Relaxed structures from a DFT study of these cases:
- interstitial C in RuAl (Pm-3m)
- a neutral Al vacancy in RuAl (Pm-3m); reconstructed, with one Ru atom moved from its own site to a site of Al
- C trapped at a vacancy of Al in RuAl (Pm-3m)
- a neutral Ru vacancy in RuAl (Pm-3m)
- C trapped at a vacancy of Ru in RuAl (Pm-3m); C next to 2 Al and 3 Ru
- C migration by the interstitial mechanism in RuAl (Pm-3m)

They can include metastable forms, forms that only their symmetry keeps from distorting, and reference structures, such as a clean host or a free molecule. Many lattices were held, and may come from another functional. Learned potentials proposed many of the starting structures, and made any amorphous part.

A supercell (54 Al, 1 C and 54 Ru atoms), relaxed in r2SCAN:
109
Lattice="8.9562 0 8.9562 0 8.9562 8.9562 -8.9562 0 8.9562" pbc="T T T"
Al -1.506 1.492 4.496
Al 1.494 1.492 4.551
Ru -0.008 2.993 5.988
Ru 2.995 2.993 5.988
Al -4.469 1.492 7.431
Al -1.501 1.492 7.473
Al 1.493 1.492 7.468
Al 4.489 1.492 7.474
Al -1.494 4.479 7.483
Al 1.494 4.487 7.474
Ru -3.014 0.004 8.957
Ru 6.001 0.003 8.957
Ru -8.898 0.059 8.958
Ru -6.03 0.062 8.958
C -7.464 1.496 8.958
Ru -6.029 2.929 8.957
Ru -3.014 2.98 8.957
Ru 0 2.985 8.957
Ru 2.987 2.986 8.957
Ru -2.984 5.971 8.957
Ru 0.005 5.997 8.957
Al -1.501 1.492 10.441
Al 1.494 1.492 10.446
Al 4.489 1.492 10.44
Al -4.474 4.481 10.447
Al -1.494 4.479 10.431
Al 1.494 4.487 10.441
Al 4.48 4.48 10.431
Al -1.495 7.46 10.446
Al -4.469 1.493 10.483
Al 7.453 1.493 10.483
Al 1.493 7.454 10.483
Al -7.462 1.491 10.882
Ru -2.985 2.991 11.94
Ru -0.008 2.994 11.926
Ru 2.995 2.994 11.927
Ru 5.972 2.992 11.941
Ru -5.964 5.971 11.941
Ru -2.985 5.97 11.927
Ru -0.006 5.97 11.941
Ru 2.993 5.97 11.94
Ru -2.985 8.949 11.941
Ru -5.931 3.024 11.995
Ru 8.919 3.023 11.994
Ru -0.038 8.918 11.994
Ru 3.025 8.917 11.994
Al -1.506 1.492 13.418
Al 1.494 1.492 13.362
Al 4.493 1.492 13.418
Al -1.514 4.5 13.416
Al 1.494 4.492 13.418
Al 4.501 4.5 13.417
Al -4.456 7.441 13.417
Al -4.463 1.492 13.452
Al -7.463 4.492 13.452
Al -4.456 4.499 13.454
Al 7.443 4.499 13.454
Al -1.514 7.441 13.454
Al 1.494 7.449 13.452
Al 4.5 7.441 13.453
Ru -2.985 2.991 14.93
Ru -0.037 3.022 14.874
Ru 3.024 3.023 14.876
Ru 5.972 2.991 14.93
Ru -5.964 5.971 14.93
Ru -2.985 5.97 14.944
Ru -0.006 5.97 14.93
Ru 2.992 5.97 14.93
Ru 5.972 5.971 14.943
Ru 8.95 5.97 14.93
Ru -5.932 8.918 14.876
Ru -2.984 8.949 14.93
Ru -0.008 8.947 14.943
Ru 2.995 8.947 14.944
Ru 5.972 8.949 14.93
Al 1.494 1.491 15.991
Al -1.501 1.492 16.387
Al -4.476 4.48 16.439
Al -1.495 4.481 16.423
Al 1.493 4.487 16.387
Al 4.482 4.481 16.423
Al -7.464 7.455 16.388
Al -4.475 7.461 16.423
Al -1.494 7.462 16.439
Al 1.494 7.454 16.429
Al 4.481 7.461 16.439
Al 7.463 7.461 16.423
Ru 0.06 2.926 17.913
Ru -2.956 2.981 17.913
Ru 0.006 5.943 17.913
Ru 2.982 5.942 17.913
Ru -5.975 6.001 17.913
Ru -2.985 5.97 17.913
Ru 0 8.955 17.913
Ru 2.987 8.955 17.913
Al -1.495 4.481 19.402
Al 1.493 4.487 19.44
Al -4.474 7.46 19.403
Al -1.494 7.461 19.388
Al 1.494 7.454 19.397
Al 4.481 7.461 19.387
Ru -2.984 5.97 20.883
Ru -0.005 5.97 20.897
Ru -2.985 8.949 20.897
Ru -0.007 8.947 20.882
Ru 2.995 8.948 20.882
Al -1.514 7.441 22.372
Al 1.494 7.449 22.374
Ru -0.037 8.918 23.83

A supercell (53 Al, 1 C and 54 Ru atoms), relaxed in r2SCAN:
108
Lattice="8.9562 0 8.9562 0 8.9562 8.9562 -8.9562 0 8.9562" pbc="T T T"
Ru -0.006 0 0.025
Ru -2.961 0.002 2.985
Ru 0.079 0.05 3.063
Ru 2.906 0.05 3.063
C 1.493 0.349 4.479
Al -1.527 1.516 4.479
Ru 0.078 0.05 5.894
Ru 2.906 0.05 5.894
Ru 0.056 2.988 5.925
Ru 2.929 2.988 5.925
Ru -2.961 0.001 5.973
Ru 5.946 0.002 5.973
Ru -2.98 2.989 5.975
Al -1.478 1.507 7.446
Al 4.463 1.507 7.446
Al -1.48 4.464 7.449
Al -4.478 1.484 7.462
Al 1.493 1.511 7.503
Al 1.492 4.495 7.473
Ru -0.006 0 8.932
Ru 2.991 0 8.932
Ru -5.965 0 8.981
Ru -2.986 0.012 8.957
Ru 5.971 0.011 8.957
Ru -5.966 2.989 8.962
Ru -2.986 2.977 8.957
Ru -0.005 2.989 8.951
Ru 2.99 2.989 8.951
Ru 5.971 2.977 8.957
Ru -2.986 5.968 8.957
Ru -0.008 5.973 8.956
Al -7.464 1.51 10.41
Al 1.492 1.486 10.444
Al -1.505 4.469 10.439
Al 1.493 4.473 10.444
Al 4.49 4.469 10.439
Al 1.493 7.457 10.447
Al -4.494 1.507 10.468
Al -1.493 1.484 10.452
Al 4.478 1.484 10.452
Al 7.479 1.507 10.468
Al -4.493 4.463 10.465
Al -1.494 7.471 10.453
Ru -3.01 0.002 11.941
Ru -2.991 2.989 11.939
Ru -0.005 2.981 11.935
Ru 2.99 2.98 11.935
Ru 5.976 2.989 11.939
Ru -2.987 5.969 11.937
Ru -0.022 5.953 11.919
Ru 3.007 5.953 11.919
Ru -8.899 2.988 11.99
Ru -6.028 2.988 11.99
Al -4.445 1.516 13.435
Al -1.498 1.488 13.435
Al 1.493 1.493 13.435
Al 4.483 1.488 13.435
Al 1.493 4.449 13.435
Al -7.464 4.55 13.436
Al -4.477 4.489 13.435
Al -1.497 4.471 13.435
Al 4.482 4.471 13.435
Al 7.462 4.489 13.435
Al 1.492 7.206 13.434
Al -4.467 7.472 13.435
Al -1.495 7.456 13.435
Al 4.481 7.456 13.435
Ru -2.991 2.989 14.931
Ru -0.005 2.98 14.935
Ru 2.991 2.98 14.935
Ru -5.964 5.981 14.936
Ru -2.987 5.969 14.932
Ru 5.972 5.969 14.933
Ru 8.948 5.981 14.936
Ru -5.969 8.952 14.93
Ru -0.022 5.953 14.95
Ru 3.007 5.954 14.95
Al -1.493 1.484 16.418
Al 1.493 1.486 16.426
Al -4.492 4.464 16.405
Al -1.505 4.469 16.431
Al 1.493 4.473 16.426
Al 4.49 4.469 16.431
Al -7.464 7.475 16.432
Al -4.469 7.474 16.425
Al -1.494 7.471 16.417
Al 1.492 7.457 16.423
Al 4.479 7.471 16.417
Al 7.454 7.474 16.425
Ru -0.005 2.989 17.918
Ru -5.963 5.973 17.912
Ru -2.985 5.968 17.913
Ru -0.008 5.973 17.915
Ru 2.993 5.974 17.915
Al -1.479 4.464 19.422
Al 1.492 4.495 19.397
Al -4.477 7.471 19.409
Al -1.502 7.474 19.402
Al 1.493 7.475 19.395
Al 4.487 7.474 19.402
Ru -2.984 5.969 20.893
Ru -0.007 5.981 20.89
Ru 2.993 5.981 20.89
Ru -0.002 8.953 20.896
Ru 2.987 8.953 20.897
Al -1.504 7.472 22.391
Al 1.492 7.466 22.391
Ru -0.002 8.952 23.886

A supercell (53 Al, 1 C and 54 Ru atoms), relaxed in r2SCAN:
108
Lattice="8.9562 0 8.9562 0 8.9562 8.9562 -8.9562 0 8.9562" pbc="T T T"
Ru -0.001 -0.001 0.022
Ru -2.97 0.002 2.985
C 1.537 0.049 4.433
Ru 1.567 1.911 4.408
Al -1.514 1.49 4.474
Ru 0.087 0.037 5.887
Ru -2.959 0.002 5.967
Ru -2.967 2.991 5.976
Ru -0.02 3.063 5.989
Al -4.468 1.475 7.458
Al -1.487 1.502 7.455
Al 1.493 1.49 7.482
Al 4.476 1.483 7.457
Al -1.53 4.506 7.501
Al 1.482 4.526 7.491
Ru -2.977 0.006 8.949
Ru 0.001 0.003 8.928
Ru 2.988 0.002 8.936
Ru -0.004 2.988 8.94
Ru 2.986 2.986 8.934
Ru -5.969 0.011 8.988
Ru 5.971 0.011 8.956
Ru -5.968 2.982 8.957
Ru -3.003 2.966 8.972
Ru 5.974 2.966 8.953
Ru -0.011 5.978 8.958
Al -1.49 1.477 10.443
Al 1.492 1.489 10.444
Al -4.475 4.482 10.445
Al -1.516 4.463 10.424
Al 1.492 4.455 10.432
Al 4.503 4.453 10.423
Al 1.486 7.417 10.429
Al -7.443 1.5 10.457
Al -4.485 1.495 10.457
Al 4.476 1.49 10.452
Al 7.467 1.484 10.455
Al -1.504 7.458 10.452
Ru -3.019 0.013 11.94
Ru -0.001 0.007 11.942
Ru 2.986 0.002 11.942
Ru -2.994 2.984 11.938
Ru -0.012 2.975 11.933
Ru 2.992 2.973 11.934
Ru 5.993 2.987 11.939
Ru -0.032 5.915 11.908
Ru 3.022 5.909 11.903
Ru -3 5.958 11.934
Ru 0.047 8.933 11.956
Ru 2.972 8.909 11.952
Al -4.487 1.499 13.413
Al -1.504 1.486 13.441
Al 1.491 1.496 13.434
Al 4.484 1.492 13.433
Al 1.491 4.413 13.436
Al -4.462 4.514 13.432
Al -1.512 4.465 13.446
Al 4.495 4.455 13.434
Al 7.435 4.526 13.44
Al -7.473 4.603 13.443
Al 1.497 7.069 13.429
Al -1.497 7.435 13.425
Al 4.498 7.416 13.438
Al -4.461 7.474 13.441
Ru -0.008 0.001 14.933
Ru 2.987 0.006 14.926
Ru -3.041 2.988 14.915
Ru -0.012 2.976 14.94
Ru 2.991 2.972 14.94
Ru -5.958 5.977 14.927
Ru -2.976 5.983 14.936
Ru 5.969 5.977 14.938
Ru 8.937 5.995 14.948
Ru 2.968 8.931 14.883
Ru 5.95 8.955 14.923
Ru -5.966 3.05 14.954
Ru -0.033 5.933 14.96
Ru 3.019 5.917 14.961
Al -1.494 1.494 16.418
Al 1.482 1.481 16.431
Al -1.51 4.449 16.436
Al 1.479 4.466 16.437
Al 4.505 4.465 16.442
Al 1.499 7.434 16.424
Al -7.457 7.477 16.428
Al -4.482 7.486 16.419
Al -1.478 7.484 16.404
Al 4.481 7.457 16.43
Al 7.454 7.487 16.428
Al -4.436 4.525 16.46
Ru -5.964 5.974 17.912
Ru -2.973 5.999 17.902
Ru -0.008 5.981 17.906
Ru 2.99 5.958 17.927
Ru 5.966 5.985 17.919
Ru 0.011 2.986 17.962
Al -1.533 4.523 19.367
Al 1.497 4.507 19.39
Al -4.455 7.45 19.384
Al -1.492 7.487 19.412
Al 1.483 7.48 19.387
Al 4.486 7.482 19.398
Ru -0.02 3.047 20.892
Ru -2.989 5.973 20.89
Ru 0.005 5.976 20.881
Ru 2.992 6.002 20.886
Al -1.501 7.473 22.379
Al 1.483 7.475 22.399

A supercell (53 Al, 1 C and 54 Ru atoms), relaxed in r2SCAN:
108
Lattice="8.9562 0 8.9562 0 8.9562 8.9562 -8.9562 0 8.9562" pbc="T T T"
Ru 0.073 0.057 3.011
C 1.414 1.57 3.348
Al -1.521 1.492 4.49
Ru 1.98 1.004 5.087
Ru 0.071 2.914 5.951
Ru -2.975 2.98 5.971
Ru 2.996 2.982 6.037
Ru 0.005 5.96 5.97
Al -1.485 4.47 7.441
Al -4.472 1.495 7.454
Al -1.505 1.515 7.49
Al 4.503 1.492 7.494
Al 1.471 4.49 7.49
Al 1.452 1.533 7.621
Ru -2.985 0.001 8.959
Ru -2.98 2.993 8.961
Ru -0.025 3.01 8.989
Ru 3.004 2.995 8.965
Ru 5.977 2.988 8.966
Ru -2.974 5.96 8.965
Ru -0.008 5.965 8.961
Ru 2.984 5.97 8.958
Al -7.463 1.492 10.226
Al -4.456 1.505 10.426
Al 7.456 1.482 10.431
Al 1.481 7.441 10.425
Al -1.5 1.484 10.466
Al 1.485 1.5 10.462
Al 4.493 1.495 10.457
Al -4.483 4.479 10.451
Al -1.502 4.488 10.471
Al 1.501 4.485 10.466
Al 4.481 4.481 10.466
Al -1.495 7.468 10.451
Ru -5.991 0.019 11.914
Ru -8.938 2.967 11.937
Ru -2.999 2.995 11.937
Ru -0.004 2.989 11.946
Ru 2.99 2.984 11.945
Ru 5.995 2.984 11.941
Ru -5.97 5.949 11.944
Ru -0.01 5.984 11.937
Ru 3 5.999 11.948
Ru -2.964 8.955 11.944
Ru -6.028 2.911 11.968
Ru -2.986 5.971 11.951
Ru 5.978 5.963 11.95
Al -4.387 1.5 13.428
Al -1.498 1.5 13.427
Al 1.495 1.49 13.437
Al 4.482 1.489 13.433
Al -7.463 4.506 13.446
Al -4.479 4.47 13.431
Al -1.492 4.477 13.441
Al 1.486 4.483 13.427
Al 4.49 4.475 13.427
Al 1.485 7.372 13.428
Al -4.479 7.464 13.431
Al -1.485 7.464 13.431
Al 4.478 7.464 13.435
Al 7.48 4.462 13.458
Ru -3.012 2.98 14.944
Ru -0.004 2.989 14.924
Ru 2.989 2.992 14.921
Ru -5.967 5.955 14.934
Ru -2.986 5.971 14.913
Ru 0.005 5.997 14.944
Ru 2.993 5.966 14.935
Ru 5.962 5.979 14.921
Ru 5.975 8.948 14.935
Ru -2.97 8.952 14.934
Ru 0.002 8.945 14.993
Al -1.496 1.496 16.42
Al 1.493 1.492 16.394
Al -1.503 4.488 16.407
Al 1.489 4.481 16.42
Al 4.499 4.481 16.417
Al 1.493 7.439 16.45
Al 4.5 7.442 16.439
Al 7.46 7.443 16.417
Al -7.466 7.457 16.41
Al -4.466 7.451 16.409
Al -4.442 4.512 16.455
Al -1.527 7.427 16.455
Ru -0.019 3.004 17.892
Ru 3.003 2.998 17.897
Ru -2.983 5.968 17.928
Ru -0.003 5.964 17.923
Ru 2.994 5.979 17.905
Ru -5.95 8.935 17.888
Ru -0.01 8.937 17.921
Ru 5.962 8.948 17.905
Ru 8.943 8.939 17.897
Ru 2.986 8.955 17.92
Al -1.5 4.486 19.399
Al 1.503 4.485 19.387
Al -4.456 7.441 19.389
Al 1.49 7.448 19.414
Al -1.495 7.461 19.422
Al 4.489 7.452 19.413
Ru 0.001 5.947 20.897
Ru -3.014 8.942 20.905
Ru 0.001 8.951 20.902
Ru 2.99 8.951 20.892
Al -1.489 7.451 22.383
Al 1.496 7.459 22.389
Ru -0.007 8.952 23.878
Ru 2.987 8.954 23.874

A supercell (54 Al, 1 C and 53 Ru atoms), relaxed in r2SCAN:
108
Lattice="8.9562 0 8.9562 0 8.9562 8.9562 -8.9562 0 8.9562" pbc="T T T"
Ru 0.001 2.924 2.961
Al -1.494 1.499 4.48
Al 1.495 1.499 4.48
Ru -2.974 0.004 5.97
Ru 2.975 0.004 5.97
Ru -2.966 2.992 5.965
Ru 0 2.986 5.971
Ru 2.967 2.992 5.965
Ru 0.001 5.992 6.03
Al -4.44 1.53 7.428
Al 4.441 1.53 7.428
Al -1.469 1.494 7.463
Al 1.469 1.494 7.463
Al -1.493 4.476 7.461
Al 1.494 4.476 7.461
Ru -5.87 0.048 8.907
Ru 5.871 0.048 8.907
Ru -5.981 2.966 8.95
Ru 5.982 2.966 8.95
Ru -2.964 0.004 8.952
Ru 0.001 0.001 8.963
Ru 2.965 0.004 8.952
Ru -2.974 2.986 8.953
Ru 0 3.025 8.969
Ru 2.975 2.986 8.953
Ru 0.001 6.117 9.06
Al -7.419 1.488 10.44
Al -1.484 1.498 10.45
Al 1.484 1.498 10.45
Al 7.42 1.488 10.44
Al -4.496 4.465 10.438
Al 4.497 4.465 10.438
Al -1.913 7.491 10.423
Al 1.915 7.491 10.424
Al -4.449 1.518 10.463
Al 4.45 1.518 10.463
Al -1.534 4.474 10.454
Al 1.535 4.474 10.454
C 0.001 7.376 10.539
Ru 0.001 8.852 11.804
Ru 0 3.012 11.933
Ru 0.001 5.979 11.936
Ru -5.93 0.038 11.965
Ru -2.963 0.006 11.954
Ru 2.964 0.006 11.954
Ru 5.932 0.038 11.965
Ru -5.971 2.987 11.951
Ru -2.984 2.988 11.951
Ru 2.985 2.988 11.951
Ru 5.972 2.986 11.95
Ru -3.034 5.936 11.976
Ru 3.035 5.936 11.977
Ru -5.987 5.96 11.954
Ru 5.988 5.96 11.954
Al -1.481 1.501 13.438
Al 1.482 1.501 13.438
Al -7.495 4.476 13.436
Al -1.498 4.462 13.449
Al 1.499 4.462 13.449
Al 7.496 4.476 13.436
Al -4.495 7.47 13.45
Al -1.534 7.457 13.439
Al 1.535 7.457 13.439
Al -4.461 1.505 13.456
Al 4.462 1.505 13.456
Al -4.495 4.461 13.453
Al 4.496 4.46 13.453
Al 4.496 7.47 13.45
Ru -2.972 0.007 14.943
Ru 2.973 0.007 14.943
Ru -2.977 2.987 14.928
Ru 0.001 2.972 14.941
Ru 2.978 2.987 14.928
Ru -5.973 5.961 14.926
Ru -2.981 5.962 14.928
Ru 0.001 5.979 14.901
Ru 2.982 5.962 14.928
Ru 5.974 5.962 14.926
Ru 0.001 8.947 14.889
Al -1.492 1.5 16.415
Al 1.493 1.5 16.415
Al -4.461 4.458 16.413
Al -1.479 4.474 16.417
Al 1.48 4.474 16.417
Al 4.462 4.458 16.413
Al -4.451 7.449 16.394
Al 4.452 7.449 16.394
Al -7.42 7.473 16.425
Al -1.479 7.465 16.417
Al 1.48 7.465 16.417
Al 7.421 7.473 16.425
Ru 0.001 2.961 17.92
Ru -5.933 5.95 17.875
Ru -2.963 5.964 17.905
Ru 0.001 5.963 17.916
Ru 2.964 5.964 17.905
Ru 5.934 5.95 17.875
Al -1.489 4.465 19.412
Al 1.49 4.465 19.412
Al -4.403 7.454 19.415
Al -1.482 7.462 19.406
Al 1.483 7.462 19.406
Al 4.404 7.454 19.415
Ru 0.001 5.965 20.902
Ru 0.001 8.954 20.907
Al -1.486 7.453 22.406
Al 1.487 7.453 22.406
Ru 0.001 8.95 23.906
